Relaxed structures: P-3m1 HfS2(0001) on R3m InSe(0001)

4 cells of HfS2(0001) on 3 of InSe(0001), with [2-1-10] along [10-10]; the film is strained by −4.0% and −4.0% in the plane and +3.9% along its normal. The learned potential PET-MAD placed the film on the substrate, for up to three pairs of terminations. DFT then relaxed up to 6 Å on each side of the interface, with the rest of the substrate held and the rest of the film rigid, and the same atoms of each slab alone.

The interface (16 Hf, 18 In, 32 S and 18 Se atoms), relaxed in r2SCAN+rVV10:
84
Lattice="0 6.9663 0 -6.033 -3.4832 0 0 0 60.48" pbc="T T F"
Se -6.028 -3.477 6.897
Se -4.017 0.006 6.897
Se -2.006 3.489 6.897
In -6.028 -1.155 8.17
In -2.006 -1.155 8.17
In -4.017 2.328 8.17
In -2.011 -1.161 10.966
In -4.022 2.322 10.966
In 0 2.322 10.966
Se -4.022 0 12.236
Se 0 0 12.236
Se -2.011 3.483 12.236
Se -2.011 -1.161 15.341
Se -4.022 2.322 15.341
Se 0 2.322 15.341
In -4.022 -2.322 16.61
In -2.011 1.161 16.61
In 0 4.644 16.61
In -4.022 -2.322 19.398
In -2.011 1.161 19.398
In 0 4.644 19.398
Se -2.011 -1.161 20.669
Se -4.022 2.322 20.669
Se 0 2.322 20.669
Se -4.022 -2.322 23.773
Se -2.011 1.161 23.773
Se 0 4.644 23.773
In -6.032 -3.482 25.037
In -4.023 0 25.039
In -2.012 3.482 25.037
In -4.027 -0.006 27.824
In 0 0 27.82
In -2.018 3.473 27.821
Se -2.013 1.149 29.089
Se -4.021 4.641 29.092
Se -0.011 4.645 29.08
S -5.198 -2.905 32.404
S -2.173 -1.161 32.393
S -5.185 0.574 32.41
S -2.173 2.327 32.407
Hf -3.177 0.58 33.905
Hf -0.163 2.32 33.91
Hf -3.18 4.064 33.903
Hf -0.163 5.802 33.903
S -4.182 -1.162 35.408
S -1.168 0.577 35.408
S -4.185 2.322 35.403
S -1.171 4.065 35.407
S -5.191 -2.901 38.368
S -2.175 -1.16 38.368
S -5.191 0.582 38.368
S -2.175 2.323 38.368
Hf -3.18 0.583 39.873
Hf -0.163 2.324 39.873
Hf -3.18 4.066 39.873
Hf -0.163 5.807 39.873
S -4.188 -1.158 41.378
S -1.172 0.583 41.378
S -4.188 2.325 41.378
S -1.172 4.066 41.378
S -5.191 -2.901 44.482
S -2.175 -1.16 44.482
S -5.191 0.582 44.482
S -2.175 2.323 44.482
Hf -3.18 0.583 45.987
Hf -0.163 2.324 45.987
Hf -3.18 4.066 45.987
Hf -0.163 5.807 45.987
S -4.188 -1.158 47.492
S -1.172 0.583 47.492
S -4.188 2.325 47.492
S -1.172 4.066 47.492
S -5.193 -2.893 50.53
S -2.176 -1.152 50.53
S -5.193 0.59 50.53
S -2.176 2.331 50.53
Hf -3.183 0.585 52.03
Hf -0.167 2.326 52.03
Hf -3.183 4.068 52.03
Hf -0.167 5.809 52.03
S -4.191 -1.153 53.535
S -1.174 0.588 53.535
S -4.191 2.33 53.535
S -1.174 4.072 53.535

The strained slab of P-3m1 HfS2(0001) alone (16 Hf and 32 S atoms), relaxed in r2SCAN+rVV10:
48
Lattice="0 6.9663 0 -6.033 -3.4832 0 0 0 34.56" pbc="T T F"
S -5.194 -2.903 6.673
S -2.176 -1.163 6.674
S -5.194 0.58 6.673
S -2.177 2.322 6.673
Hf -3.178 0.577 8.178
Hf -0.162 2.318 8.179
Hf -3.179 4.06 8.179
Hf -0.163 5.801 8.179
S -4.189 -1.161 9.679
S -1.172 0.581 9.68
S -4.188 2.322 9.679
S -1.172 4.064 9.679
S -5.194 -2.903 12.72
S -2.177 -1.161 12.72
S -5.194 0.58 12.72
S -2.177 2.322 12.72
Hf -3.183 0.581 14.224
Hf -0.166 2.323 14.224
Hf -3.183 4.064 14.224
Hf -0.166 5.806 14.224
S -4.191 -1.16 15.729
S -1.174 0.582 15.729
S -4.191 2.323 15.729
S -1.174 4.065 15.729
S -5.194 -2.903 18.834
S -2.177 -1.161 18.834
S -5.194 0.58 18.834
S -2.177 2.322 18.834
Hf -3.183 0.581 20.338
Hf -0.166 2.323 20.338
Hf -3.183 4.064 20.338
Hf -0.166 5.806 20.338
S -4.191 -1.16 21.843
S -1.174 0.582 21.843
S -4.191 2.323 21.843
S -1.174 4.065 21.843
S -5.196 -2.895 24.881
S -2.179 -1.153 24.881
S -5.196 0.588 24.881
S -2.179 2.33 24.881
Hf -3.186 0.583 26.382
Hf -0.17 2.325 26.382
Hf -3.186 4.066 26.382
Hf -0.17 5.808 26.382
S -4.193 -1.155 27.887
S -1.177 0.587 27.887
S -4.193 2.329 27.887
S -1.177 4.07 27.887
